Relaxed surfaces of LuGa2Ir3 (P6/mmm)

Miller indices refer to the conventional cell with roughly a = 5.5 Å, c = 3.7 Å. A slab's termination, or an adsorbate's site, needn't be the most stable one. Unless it was free, the lattice is the bulk crystal's, which may come from another functional.

A (11-21) slab (20 Ga, 30 Ir and 10 Lu atoms), relaxed in PBEsol with the first 14 atoms held:
60
Lattice="6.6873 0 0 -0.018 13.3746 0 0 0 26.3855" pbc="T T F"
Ir 4.457 2.228 12.078
Ir 4.448 8.915 12.078
Ir 2.231 1.112 13.193
Ga 0 2.226 13.193
Lu 2.226 4.455 13.193
Ir 5.57 4.455 13.193
Ga 4.452 6.684 13.193
Ir 2.222 7.799 13.193
Ga -0.009 8.913 13.193
Lu 2.217 11.142 13.193
Ir 5.561 11.142 13.193
Ga 4.443 13.372 13.193
Ir -0.004 6.683 14.307
Ir -0.013 13.37 14.307
Ir 0.038 0.059 8.168
Ga 0.11 10.981 8.325
Ga 2.442 13.333 8.427
Ga 0.183 4.465 8.578
Ir 1.061 2.194 8.831
Ga 1.923 6.652 8.78
Ir 4.628 12.317 8.902
Ir 5.758 6.61 9.01
Ir 0.561 8.653 8.968
Lu 4.438 9.221 9.037
Lu 4.793 1.867 9.242
Ir 2.215 11.077 9.727
Ir 2.224 4.619 10.16
Ir 3.731 6.857 10.528
Ga 4.568 4.55 10.847
Ir 6.674 3.324 10.94
Ga 2.161 8.86 10.918
Ga 2.256 2.259 10.954
Ir 0.025 10.224 10.98
Lu 0.255 13.116 10.981
Ir 3.232 13.362 10.952
Ga 4.377 11.191 11.063
Lu 0.241 6.435 11.372
Lu 4.211 2.475 15.013
Ga 0.057 11.094 15.322
Ir 4.465 5.586 15.445
Ga 2.197 6.651 15.432
Ir 1.202 8.923 15.434
Lu 4.179 9.169 15.405
Ir 4.409 12.061 15.406
Ga 2.291 0.05 15.467
Ga 6.572 4.36 15.538
Ir 0.722 2.053 15.858
Ir 2.228 4.291 16.226
Ir 2.219 11.208 16.658
Lu 6.346 7.043 17.144
Lu -0.004 13.064 17.348
Ir 3.891 0.258 17.418
Ir 5.381 2.3 17.375
Ir 6.494 9.968 17.483
Ga 2.529 2.258 17.606
Ir 3.391 6.717 17.555
Ga 4.269 4.445 17.807
Ga 1.992 8.952 17.958
Ga 4.324 11.304 18.061
Ir 4.414 8.851 18.217

A (11-21) slab (10 Ga, 15 Ir and 5 Lu atoms), relaxed in PBEsol with the first 12 atoms held:
30
Lattice="6.6873 0 0 0.009 6.6873 0 0 0 25.2709" pbc="T T F"
Lu 0 0 10.964
Ir 3.344 0 10.964
Ga 4.461 2.229 10.964
Ir 0.004 3.344 10.964
Ga 2.235 4.458 10.964
Ir 4.466 4.46 12.078
Ga 4.461 0.003 13.193
Lu 2.235 2.232 13.193
Ir 5.579 2.232 13.193
Ga 0.009 4.461 13.193
Ir 2.24 5.576 13.193
Ir 0.004 0.004 14.307
Ir 6.62 6.611 8.067
Ga 2.328 0.035 8.495
Ga 0.038 2.328 8.495
Ir 4.553 0.985 8.858
Ir 0.991 4.551 8.858
Lu 4.619 4.613 9.143
Ir 2.274 2.27 9.744
Lu 4.281 4.275 15.333
Ir 4.358 1.231 15.383
Ir 1.237 4.357 15.383
Ga 6.628 2.234 15.474
Ga 2.242 6.625 15.474
Ir 2.195 2.192 16.544
Lu 6.404 6.395 17.107
Ir 6.219 3.648 17.45
Ir 3.656 6.214 17.45
Ga 4.351 2.049 17.839
Ga 2.055 4.349 17.839

A (20-21) slab (24 Ga, 36 Ir and 12 Lu atoms), relaxed in PBEsol with the first 26 atoms held:
72
Lattice="9.4636 0 0 -3.1461 10.4496 0 0 0 27.3363" pbc="T T F"
Lu 6.318 1.902 11.652
Lu 4.745 7.127 11.652
Ga 1.586 0.477 12.324
Ga 0.013 5.702 12.324
Ir 3.165 2.378 12.66
Ir 2.379 4.99 12.66
Ir 7.11 4.99 12.66
Ir 1.592 7.602 12.66
Ir 0.806 10.215 12.66
Ir 5.537 10.215 12.66
Ga 4.745 4.278 12.996
Ga 3.171 9.502 12.996
Lu 0.013 2.853 13.668
Lu -1.56 8.078 13.668
Ga 4.745 1.428 14.34
Ga 3.171 6.653 14.34
Ir 2.379 0.716 14.676
Ir 7.11 0.716 14.676
Ir 6.324 3.329 14.676
Ir 0.806 5.941 14.676
Ir 5.537 5.941 14.676
Ir 4.751 8.553 14.676
Ga 0.013 0.004 15.012
Ga -1.56 5.229 15.012
Lu 3.171 3.804 15.684
Lu 1.598 9.029 15.684
Ga 3.25 3.713 8.099
Ga 1.639 9.142 8.101
Lu 0.488 0.141 8.262
Ga 7.98 2.508 8.712
Ir 1.079 2.775 8.676
Ga 6.417 7.528 8.736
Ir -0.701 8.712 8.683
Ir 6.296 0.569 8.815
Ir 4.554 5.778 8.809
Ir 3.909 8.171 8.796
Ir 5.491 2.905 8.888
Lu 3.431 1.022 9.852
Lu 1.869 6.27 9.959
Ga 6.424 4.804 10.114
Ga 4.726 9.938 10.317
Ir 3.922 4.072 10.644
Ir 2.335 9.224 10.616
Ir -0.132 1.462 10.75
Ir -0.79 3.941 10.714
Ir -1.632 6.727 10.715
Ir -2.443 9.156 10.748
Ga 1.592 3.308 10.989
Ga -0.008 8.565 11.006
Ga 7.924 2.366 16.331
Ga 6.324 7.623 16.347
Ir 0.895 1.775 16.589
Ir 0.084 4.204 16.621
Ir -0.758 6.989 16.622
Ir -1.415 9.469 16.586
Ir 5.581 1.707 16.72
Ir 3.994 6.858 16.692
Ga 3.19 0.993 17.019
Ga 1.492 6.126 17.222
Lu 6.047 4.661 17.378
Lu 4.485 9.909 17.484
Ir 2.425 8.025 18.449
Ir 4.007 2.76 18.54
Ir 3.362 5.153 18.527
Ir 1.62 10.362 18.521
Ga 1.499 3.402 18.601
Ga -0.064 8.423 18.624
Ir 8.617 2.219 18.653
Ir 6.837 8.156 18.661
Lu 1.11 0.341 19.074
Ga 6.277 1.789 19.235
Ga 4.666 7.218 19.237

A (21-31) slab (28 Ga, 42 Ir and 14 Lu atoms), relaxed in PBEsol with the first 30 atoms held:
84
Lattice="9.4636 0 0 -3.1715 12.9931 0 0 0 26.5897" pbc="T T F"
Ir 2.366 1.719 11.673
Ir 7.098 1.719 11.673
Lu 1.573 4.967 11.673
Ir 0.78 8.215 11.673
Ir 5.512 8.215 11.673
Lu -0.013 11.463 11.673
Ga 0 2.291 12.214
Ga -1.586 8.788 12.214
Ir 7.884 4.202 12.484
Ir 6.298 10.699 12.484
Ga 6.305 6.113 12.754
Ga 4.719 12.609 12.754
Ir 0.793 0.189 13.295
Ir 5.525 0.189 13.295
Lu 4.732 3.437 13.295
Ir -0.793 6.685 13.295
Ir 3.939 6.685 13.295
Lu 3.146 9.934 13.295
Ga 3.159 0.762 13.835
Ga 1.573 7.258 13.835
Ir 1.579 2.672 14.106
Ir -0.006 9.169 14.106
Ga 0 4.583 14.376
Ga -1.586 11.079 14.376
Lu 7.891 1.907 14.916
Ir 2.366 5.156 14.916
Ir 7.098 5.156 14.916
Lu 6.305 8.404 14.916
Ir 0.78 11.652 14.916
Ir 5.512 11.652 14.916
Ga 6.456 11.216 7.866
Ga 8 4.491 8.001
Ir 8.859 0.832 8.177
Ga 1.733 11.666 8.518
Ir 5.751 5.108 8.563
Ir 4.204 11.852 8.624
Ga 3.208 5.325 8.668
Ir -0.729 11.296 8.745
Lu 6.196 1.439 8.827
Ir 0.785 4.685 8.97
Lu 5.146 7.778 8.966
Ga 1.68 2.343 9.112
Ga 0.027 9.019 9.268
Ir 3.279 0.501 9.435
Ir 1.487 7.023 9.439
Ir 8.665 2.741 9.759
Ir 3.888 3.297 10.031
Ir -2.352 9.73 9.956
Ir 2.316 9.771 10.102
Lu -1.351 6.385 10.348
Lu -2.844 12.827 10.419
Ga 4.715 10.344 10.53
Ga 6.367 3.841 10.557
Ir 2.922 12.137 10.94
Ir 4.572 5.618 10.951
Ga 3.15 7.666 11.141
Ga 4.728 1.24 11.241
Ga 3.15 12.131 15.349
Ga 4.728 5.704 15.449
Ir 4.956 1.233 15.65
Ir 3.306 7.753 15.639
Ga 1.511 9.53 16.033
Ga 3.163 3.027 16.06
Lu 1.258 0.543 16.17
Lu -0.235 6.986 16.242
Ir 5.562 3.6 16.487
Ir 0.766 3.641 16.634
Ir 3.989 10.074 16.559
Ir -0.788 10.63 16.83
Ir 6.39 6.348 17.15
Ir 4.599 12.869 17.155
Ga 7.851 4.352 17.322
Ga 6.198 11.027 17.478
Lu 2.732 5.593 17.624
Ir 7.093 8.686 17.62
Ir 8.607 2.075 17.845
Lu 1.682 11.932 17.762
Ga 4.67 8.046 17.922
Ir 3.674 1.519 17.966
Ir 2.127 8.263 18.026
Ga 6.145 1.705 18.072
Ir -0.981 12.539 18.413
Ga -0.122 8.88 18.588
Ga 1.422 2.154 18.724

A (10-11) slab (20 Ga, 30 Ir and 10 Lu atoms), relaxed in PBEsol with the first 26 atoms held:
60
Lattice="6.6873 0 0 2.2351 9.9634 0 0 0 30.2012" pbc="T T F"
Ir 6.692 2.99 12.108
Ir 4.466 7.972 12.108
Ga 2.235 3.987 12.607
Ga 6.696 8.969 12.607
Lu 2.235 0.999 13.604
Ir 5.579 0.999 13.604
Ir 4.466 3.49 13.604
Ir 3.353 5.98 13.604
Lu 6.696 5.98 13.604
Ir 2.24 8.471 13.604
Ga 6.696 2.992 14.602
Ga 4.47 7.974 14.602
Ir 2.24 3.989 15.101
Ir 6.701 8.971 15.101
Ga 0.009 0.004 15.599
Ga 4.47 4.986 15.599
Ir 1.127 1.998 16.597
Lu 4.47 1.998 16.597
Ir 6.701 4.488 16.597
Lu 2.244 6.979 16.597
Ir 5.588 6.979 16.597
Ir 4.475 9.47 16.597
Ga 2.244 3.991 17.594
Ga 6.705 8.973 17.594
Ir 0.013 0.006 18.093
Ir 4.475 4.988 18.093
Ir 6.555 1.488 7.72
Ir 3.147 9.309 8.203
Ga 2.3 1.441 8.323
Lu 6.892 9.216 8.31
Ga 6.861 5.83 8.525
Ir 2.091 7.244 9.135
Ir 4.551 1.893 9.171
Ga 6.732 3.169 9.451
Ga 4.479 7.724 9.486
Ir 3.204 0.015 10.605
Ir 2.277 2.578 10.581
Ir 6.589 7.417 10.614
Ir 7.701 5.039 10.74
Lu 0.323 0.178 10.812
Lu 4.63 5 11.021
Ga 4.457 1.938 11.62
Ga 2.246 7.014 11.581
Ga 2.178 1.038 18.628
Ga 6.724 6.051 18.58
Lu 6.519 3.012 19.206
Ir 4.469 0.565 19.421
Lu 4.228 7.871 19.418
Ir 2.287 5.557 19.52
Ir 8.013 8.053 19.594
Ir 3.474 3.008 19.656
Ir 6.702 0.466 20.729
Ga 4.445 4.934 20.799
Ir 6.543 6.283 20.999
Ir 2.446 1.089 21.135
Ga 4.857 1.987 21.57
Ga 2.122 6.703 21.783
Lu 6.566 9.03 21.832
Ir 4.465 7.049 22.162
Ga 3.521 9.221 22.411
